Relaxed surfaces of As3PaY (P4/nmm)

Miller indices refer to the conventional cell with roughly a = 4.0 Å, c = 14.0 Å. A slab's termination, or an adsorbate's site, needn't be the most stable one. Unless it was free, the lattice is the bulk crystal's, which may come from another functional.

A (001) slab (6 As, 2 Pa and 2 Y atoms), relaxed in RPBE with the first 2 atoms held:
10
Lattice="4.0819 0 0 0 4.0819 0 0 0 26.9339" pbc="T T F"
Pa 3.061 3.061 12.884
As 1.02 1.02 13.369
As 3.061 3.061 7.553
Pa 1.02 1.02 8.315
As 3.061 1.02 10.554
As 1.02 3.061 10.554
As 3.061 3.061 16.012
Y 1.02 1.02 16.218
Y 3.061 3.061 18.93
As 1.02 1.02 19.18

A (001) slab with H added as an adsorbate (24 As, 1 H, 8 Pa and 8 Y atoms), relaxed in RPBE with the first 16 atoms held:
41
Lattice="8.1637 0 0 0 8.1637 0 0 0 26.9339" pbc="T T F"
As 1.02 1.02 6.504
As 5.102 1.02 6.504
As 1.02 5.102 6.504
As 5.102 5.102 6.504
Y 3.061 3.061 6.753
Y 7.143 3.061 6.753
Y 3.061 7.143 6.753
Y 7.143 7.143 6.753
Y 1.02 1.02 9.466
Y 5.102 1.02 9.466
Y 1.02 5.102 9.466
Y 5.102 5.102 9.466
As 3.061 3.061 9.672
As 7.143 3.061 9.672
As 3.061 7.143 9.672
As 7.143 7.143 9.672
As 1.022 1.022 12.311
As 5.101 1.022 12.311
As 1.022 5.101 12.311
As 5.101 5.101 12.311
Pa 3.061 3.061 12.781
Pa 7.143 3.061 12.801
Pa 3.061 7.143 12.801
Pa 7.143 7.143 12.78
As 3.061 1.049 15.137
As 7.143 1.016 15.108
As 1.049 3.061 15.137
As 5.074 3.061 15.137
As 3.061 5.074 15.137
As 7.143 5.107 15.108
As 1.016 7.143 15.108
As 5.107 7.143 15.108
Pa 0.975 0.975 17.337
Pa 5.147 0.975 17.337
Pa 0.975 5.147 17.337
Pa 5.147 5.147 17.337
As 7.143 3.061 18.121
As 3.061 7.143 18.121
As 3.061 3.061 18.197
As 7.143 7.143 18.154
H 3.061 3.061 19.739

A (001) slab with CO added as an adsorbate (24 As, 1 C, 1 O, 8 Pa and 8 Y atoms), relaxed in RPBE with the first 16 atoms held:
42
Lattice="8.1637 0 0 0 8.1637 0 0 0 26.9339" pbc="T T F"
As 1.02 1.02 6.504
As 5.102 1.02 6.504
As 1.02 5.102 6.504
As 5.102 5.102 6.504
Y 3.061 3.061 6.753
Y 7.143 3.061 6.753
Y 3.061 7.143 6.753
Y 7.143 7.143 6.753
Y 1.02 1.02 9.466
Y 5.102 1.02 9.466
Y 1.02 5.102 9.466
Y 5.102 5.102 9.466
As 3.061 3.061 9.672
As 7.143 3.061 9.672
As 3.061 7.143 9.672
As 7.143 7.143 9.672
As 1.019 1.021 12.312
As 5.101 1.021 12.313
As 1.019 5.103 12.313
As 5.101 5.103 12.314
Pa 3.06 3.062 12.795
Pa 7.142 3.062 12.795
Pa 3.06 7.144 12.795
Pa 7.142 7.144 12.795
As 3.05 1.021 15.128
As 7.152 1.021 15.128
As 1.02 3.052 15.128
As 5.101 3.062 15.132
As 3.061 5.103 15.132
As 7.141 5.103 15.133
As 5.101 7.143 15.132
As 1.019 7.153 15.128
Pa 1.019 1.021 17.437
Pa 5.101 1.021 17.362
Pa 1.019 5.103 17.362
Pa 5.1 5.103 17.378
As 3.065 3.067 18.147
As 7.137 3.067 18.146
As 3.065 7.139 18.147
As 7.137 7.139 18.146
C 0.984 1.014 20.067
O 0.967 1.011 21.213

A (001) slab with CO added as an adsorbate (24 As, 1 C, 1 O, 8 Pa and 8 Y atoms), relaxed in RPBE with the first 24 atoms held:
42
Lattice="8.1637 0 0 0 8.1637 0 0 0 26.9339" pbc="T T F"
As 3.061 3.061 6.303
As 7.143 3.061 6.303
As 3.061 7.143 6.303
As 7.143 7.143 6.303
Pa 1.02 1.02 7.065
Pa 5.102 1.02 7.065
Pa 1.02 5.102 7.065
Pa 5.102 5.102 7.065
As 3.061 1.02 9.304
As 7.143 1.02 9.304
As 1.02 3.061 9.304
As 5.102 3.061 9.304
As 3.061 5.102 9.304
As 7.143 5.102 9.304
As 1.02 7.143 9.304
As 5.102 7.143 9.304
Pa 3.061 3.061 11.634
Pa 7.143 3.061 11.634
Pa 3.061 7.143 11.634
Pa 7.143 7.143 11.634
As 1.02 1.02 12.119
As 5.102 1.02 12.119
As 1.02 5.102 12.119
As 5.102 5.102 12.119
As 7.145 3.059 14.731
As 3.063 3.059 14.76
As 3.063 7.141 14.759
As 7.145 7.141 14.76
Y 1.018 1.023 14.967
Y 5.108 1.023 14.967
Y 1.017 5.096 14.967
Y 5.108 5.095 14.967
Y 3.063 3.058 17.671
Y 7.145 3.058 17.72
Y 3.063 7.141 17.672
Y 7.145 7.141 17.671
As 1.027 1.013 17.933
As 5.099 1.013 17.933
As 1.027 5.105 17.933
As 5.099 5.105 17.934
C 7.12 3.116 20.314
O 7.104 3.152 21.456
